Relaxed structures from a DFT study of Al in place of Hf paired with a vacancy of O at the 180° domain wall on (100) in polar orthorhombic (Pca21) Hf0.5Zr0.5O2

They can include metastable forms and reference structures, such as a clean host or a free molecule. Learned potentials proposed many of the starting structures, and made any amorphous part.

The defect with the wall at one place (AlHf31O127Zr32, charge +1), relaxed in r2SCAN+rVV10:
191
Lattice="5.0629 5.039 0 -5.0629 5.039 0 -0.0854 -0.0874 41.9046" pbc="T T T"
Hf -4.916 4.92 0.168
Hf 0.147 4.92 0.168
O -2.791 5.77 0.581
O 2.271 5.77 0.581
O -1.193 3.421 1.25
O -1.193 8.46 1.251
O 1.324 3.58 1.362
O 1.324 8.619 1.362
O -0.441 0.793 1.918
O -0.44 5.832 1.919
Zr -2.388 4.9 2.449
Zr 2.675 4.9 2.449
Hf 0.099 2.562 2.782
Hf 0.099 7.601 2.783
O -3.076 6.648 3.231
O 1.987 6.648 3.231
O -1.143 3.939 3.856
O 3.92 3.939 3.856
O -3.697 3.927 4
O 1.366 3.926 4
O -0.575 1.564 4.517
O -0.575 6.603 4.517
Zr -2.43 2.559 5.065
Zr -2.43 7.598 5.065
Hf 0.097 4.898 5.404
Hf 0.097 9.937 5.404
O -3.131 5.881 5.89
O 1.932 5.881 5.89
O -1.168 3.536 6.465
O -1.168 8.575 6.465
O 1.349 3.538 6.638
O 1.349 8.577 6.638
O -0.6 0.87 7.146
O -0.599 5.909 7.146
Zr -2.449 4.919 7.692
Zr 2.614 4.919 7.692
Hf 0.075 2.572 8.028
Hf 0.075 7.611 8.028
O -3.157 6.632 8.532
O 1.906 6.632 8.532
O -1.186 3.94 9.09
O 3.876 3.94 9.09
O -3.735 3.943 9.271
O 1.328 3.943 9.271
O -0.626 1.572 9.777
O -0.626 6.611 9.777
Zr -2.469 2.569 10.32
Zr -2.469 7.608 10.32
Hf 0.055 4.914 10.654
Hf 0.056 9.952 10.654
O -3.182 5.9 11.168
O 1.88 5.901 11.168
O -1.208 3.558 11.72
O -1.208 8.597 11.72
O 1.308 3.552 11.905
O 1.309 8.591 11.906
O -0.647 0.888 12.408
O -0.647 5.927 12.409
Zr -2.492 4.936 12.947
Zr 2.571 4.936 12.946
Hf 0.033 2.588 13.28
Hf 0.033 7.626 13.281
O -3.205 6.644 13.803
O 1.859 6.644 13.805
O -1.228 3.951 14.351
O 3.835 3.951 14.35
O -3.777 3.958 14.539
O 1.286 3.96 14.538
O -0.673 1.585 15.041
O -0.672 6.623 15.042
Zr -2.512 2.582 15.574
Zr 2.551 2.583 15.573
Hf 0.012 4.926 15.909
Hf 0.011 9.967 15.908
O -3.23 5.918 16.438
O 1.83 5.92 16.444
O -1.252 3.576 16.983
O -1.252 8.615 16.98
O 1.265 3.562 17.172
O 1.265 8.604 17.174
O -0.695 0.905 17.674
O -0.697 5.944 17.676
Zr 2.526 4.949 18.204
Zr -2.537 4.954 18.198
Hf -0.012 2.602 18.541
Hf -0.012 7.643 18.533
O -3.257 6.652 19.083
O 1.806 6.651 19.092
O -1.276 3.964 19.611
O 3.791 3.956 19.603
O -3.817 3.976 19.81
O 1.241 3.986 19.802
O -0.731 1.593 20.311
O -0.719 6.64 20.309
Zr -2.553 2.609 20.828
Zr 2.509 2.591 20.837
Hf -0.038 4.954 21.165
Hf -0.035 9.966 21.17
O -3.315 5.938 21.75
O 1.769 5.948 21.755
O -1.284 3.619 22.217
O -1.299 8.645 22.229
O 1.242 3.578 22.379
O 1.188 8.579 22.467
O -0.801 0.923 22.929
O -0.755 6.038 22.974
Zr 2.479 4.977 23.412
Zr -2.518 4.943 23.468
Al 0.01 7.595 23.471
Hf 0.045 2.57 23.748
O -3.262 6.648 24.387
O 1.407 6.683 24.406
O -1.167 3.852 24.816
O -1.018 8.481 24.829
O 1.336 4.003 24.912
O -3.593 4.197 25.116
O -0.708 1.453 25.48
Zr -2.535 2.522 25.972
Zr 2.567 2.593 26.029
Hf -0.015 9.811 26.276
Hf 0.126 4.846 26.409
O -1.611 5.966 26.598
O 2.192 5.682 26.728
O 1.22 3.341 27.442
O -1.257 3.549 27.49
O 1.215 8.299 27.459
O -1.288 8.751 27.545
O 0.739 0.81 27.865
O 0.34 5.69 28.29
Zr -2.537 4.834 28.601
Zr 2.354 4.895 28.678
Hf -0.022 2.481 28.951
Hf -0.091 7.561 28.974
O 3.2 6.578 29.323
O -2.001 6.623 29.363
O -3.845 3.93 29.982
O 1.184 3.868 30.046
O -1.307 3.864 30.145
O 3.743 3.85 30.19
O 0.604 1.491 30.641
O 0.647 6.581 30.687
Zr -2.588 2.537 31.248
Zr 2.459 2.511 31.265
Hf -0.059 4.865 31.59
Hf -0.065 9.887 31.582
O -1.896 5.826 32.03
O 3.154 5.839 32.022
O 1.191 3.488 32.628
O 1.202 8.528 32.618
O -1.319 3.501 32.787
O -1.323 8.541 32.802
O 0.622 0.835 33.289
O 0.612 5.866 33.306
Zr -2.595 4.87 33.879
Zr 2.466 4.873 33.88
Hf -0.066 2.526 34.215
Hf -0.069 7.565 34.217
O -1.911 6.597 34.677
O 3.154 6.598 34.675
O -3.875 3.903 35.245
O 1.189 3.903 35.249
O -1.326 3.902 35.415
O 3.736 3.902 35.42
O 0.607 1.531 35.941
O 0.607 6.573 35.945
Zr -2.605 2.537 36.504
Zr 2.457 2.537 36.505
Hf -0.075 4.875 36.845
Hf -0.076 9.915 36.845
O -1.925 5.844 37.31
O 3.138 5.845 37.31
O 1.183 3.515 37.884
O 1.183 8.554 37.883
O -1.34 3.497 38.023
O -1.34 8.536 38.024
O 0.555 0.817 38.607
O 0.555 5.855 38.608
Zr -2.59 4.88 39.125
Zr 2.472 4.88 39.125
Hf -0.113 2.547 39.461
Hf -0.113 7.586 39.461
O -2.073 6.687 39.905
O 2.99 6.687 39.905
O -3.814 3.834 40.524
O 1.248 3.834 40.525
O -1.269 4.044 40.626
O 3.793 4.044 40.626
O 0.216 1.64 41.264
O 0.216 6.679 41.265
Zr -2.606 2.507 41.743
Zr 2.457 2.506 41.743

The defect with the wall at one place (AlHf31O127Zr32, charge +1), relaxed in r2SCAN+rVV10:
191
Lattice="5.0629 5.039 0 -5.0629 5.039 0 -0.0854 -0.0874 41.9046" pbc="T T T"
Hf -4.939 4.945 0.16
Hf 0.124 4.945 0.16
O -2.817 5.792 0.576
O 2.245 5.792 0.576
O -1.215 3.438 1.243
O -1.215 8.477 1.243
O 1.301 3.6 1.356
O 1.301 8.639 1.356
O -0.465 0.81 1.913
O -0.465 5.848 1.913
Zr -2.407 4.912 2.441
Zr 2.656 4.912 2.441
Hf 0.08 2.575 2.774
Hf 0.079 7.614 2.774
O -3.096 6.658 3.223
O 1.967 6.658 3.223
O -1.162 3.946 3.848
O 3.901 3.946 3.848
O -3.713 3.934 3.992
O 1.349 3.934 3.992
O -0.59 1.569 4.509
O -0.59 6.608 4.509
Zr -2.447 2.56 5.054
Zr -2.447 7.599 5.054
Hf 0.082 4.901 5.394
Hf 0.082 9.94 5.394
O -3.143 5.879 5.882
O 1.92 5.879 5.882
O -1.179 3.532 6.455
O -1.179 8.571 6.455
O 1.336 3.534 6.626
O 1.336 8.573 6.626
O -0.611 0.863 7.137
O -0.611 5.902 7.137
Zr -2.458 4.908 7.681
Zr 2.605 4.908 7.68
Hf 0.067 2.564 8.015
Hf 0.067 7.603 8.015
O -3.165 6.62 8.521
O 1.898 6.62 8.521
O -1.194 3.925 9.08
O 3.869 3.926 9.079
O -3.74 3.928 9.258
O 1.323 3.929 9.258
O -0.629 1.556 9.765
O -0.629 6.595 9.765
Zr -2.475 2.548 10.305
Zr -2.474 7.587 10.305
Hf 0.052 4.895 10.639
Hf 0.052 9.934 10.639
O -3.182 5.876 11.156
O 1.88 5.876 11.155
O -1.208 3.531 11.707
O -1.207 8.57 11.706
O 1.308 3.524 11.889
O 1.308 8.564 11.889
O -0.647 0.859 12.396
O -0.648 5.898 12.396
Zr -2.489 4.901 12.93
Zr 2.575 4.902 12.931
Hf 0.035 2.558 13.262
Hf 0.037 7.596 13.265
O -3.205 6.606 13.79
O 1.865 6.611 13.788
O -1.225 3.913 14.338
O 3.84 3.914 14.333
O -3.769 3.922 14.524
O 1.292 3.921 14.52
O -0.663 1.549 15.027
O -0.665 6.581 15.024
Zr -2.504 2.538 15.559
Zr -2.507 7.574 15.551
Hf 0.017 4.882 15.89
Hf 0.025 9.934 15.891
O -3.215 5.873 16.434
O 1.839 5.868 16.418
O -1.238 3.525 16.974
O -1.238 8.569 16.951
O 1.278 3.502 17.153
O 1.28 8.559 17.155
O -0.686 0.858 17.66
O -0.69 5.895 17.654
Zr -2.513 4.889 18.195
Zr 2.541 4.884 18.17
Hf 0.004 2.551 18.538
Hf -0.005 7.596 18.494
O 1.813 6.597 19.038
O -3.252 6.572 19.102
O -1.254 3.896 19.617
O 3.809 3.894 19.561
O -3.796 3.924 19.797
O 1.268 3.926 19.772
O -0.702 1.525 20.31
O -0.695 6.584 20.268
Zr -2.57 2.477 20.771
Zr 2.533 2.558 20.809
Hf 0.025 4.95 21.164
Hf -0.015 9.891 21.161
O 1.87 5.806 21.664
O -3.224 5.882 21.858
O -1.323 8.646 22.128
O -1.321 3.537 22.233
O 1.225 3.435 22.392
O 1.186 8.388 22.415
O -0.592 5.943 22.927
O -0.591 0.838 22.953
Zr -2.549 4.712 23.363
Zr 2.624 4.778 23.442
Hf -0.12 2.623 23.72
Al 0.37 7.273 23.792
O 1.981 6.553 24.273
O -1.216 4.004 24.83
O 1.356 3.586 24.928
O -3.787 3.87 24.89
O 3.804 4.096 24.985
O -0.499 6.693 25.405
O -0.546 1.649 25.516
Zr -2.46 2.583 26.064
Zr -2.252 7.705 26.186
Hf -4.965 4.954 26.334
Hf 0.125 4.93 26.356
O -3.04 5.877 26.584
O 1.975 5.854 26.831
O -1.151 3.603 27.415
O -3.7 3.578 27.53
O -1.12 8.66 27.536
O 1.371 3.588 27.573
O -0.505 5.949 28.078
O -0.448 0.883 28.164
Zr -2.438 4.952 28.624
Zr 2.629 4.975 28.704
Hf 0.142 2.636 28.972
Hf 0.163 7.675 29.01
O -2.832 6.807 29.286
O 2.24 6.84 29.332
O 3.805 3.841 30.122
O -1.264 3.881 30.072
O -3.806 4.187 30.102
O 1.261 4.189 30.125
O 0.242 1.754 30.822
O 0.231 6.765 30.818
Zr -2.639 2.622 31.284
Zr 2.406 2.6 31.273
Hf -0.1 4.938 31.608
Hf 4.965 4.951 31.603
O -2.077 5.843 31.973
O 2.997 5.854 31.968
O 1.169 3.521 32.674
O 1.165 8.564 32.664
O -1.35 3.578 32.779
O -1.354 8.619 32.784
O 0.528 0.853 33.345
O 0.53 5.894 33.34
Zr -2.646 4.925 33.886
Zr 2.42 4.921 33.883
Hf -0.106 2.588 34.223
Hf -0.11 7.629 34.217
O -1.973 6.667 34.653
O 3.091 6.667 34.652
O -3.912 3.96 35.266
O 1.152 3.962 35.27
O -1.365 3.956 35.411
O 3.698 3.955 35.413
O 0.556 1.592 35.952
O 0.554 6.632 35.951
Zr -2.644 2.581 36.501
Zr 2.421 2.583 36.504
Hf -0.107 4.921 36.844
Hf -0.108 9.959 36.844
O -1.967 5.883 37.301
O 3.096 5.882 37.301
O 1.151 3.553 37.89
O 1.151 8.592 37.888
O -1.37 3.535 38.017
O -1.37 8.575 38.019
O 0.522 0.851 38.607
O 0.522 5.891 38.607
Zr -2.62 4.913 39.12
Zr 2.442 4.913 39.121
Hf -0.142 2.583 39.456
Hf -0.141 7.622 39.457
O -2.1 6.719 39.898
O 2.962 6.719 39.898
O -3.839 3.862 40.522
O 1.224 3.862 40.522
O -1.296 4.075 40.621
O 3.767 4.075 40.621
O 0.191 1.667 41.259
O 0.191 6.706 41.259
Zr -2.631 2.529 41.737
Zr 2.432 2.529 41.737
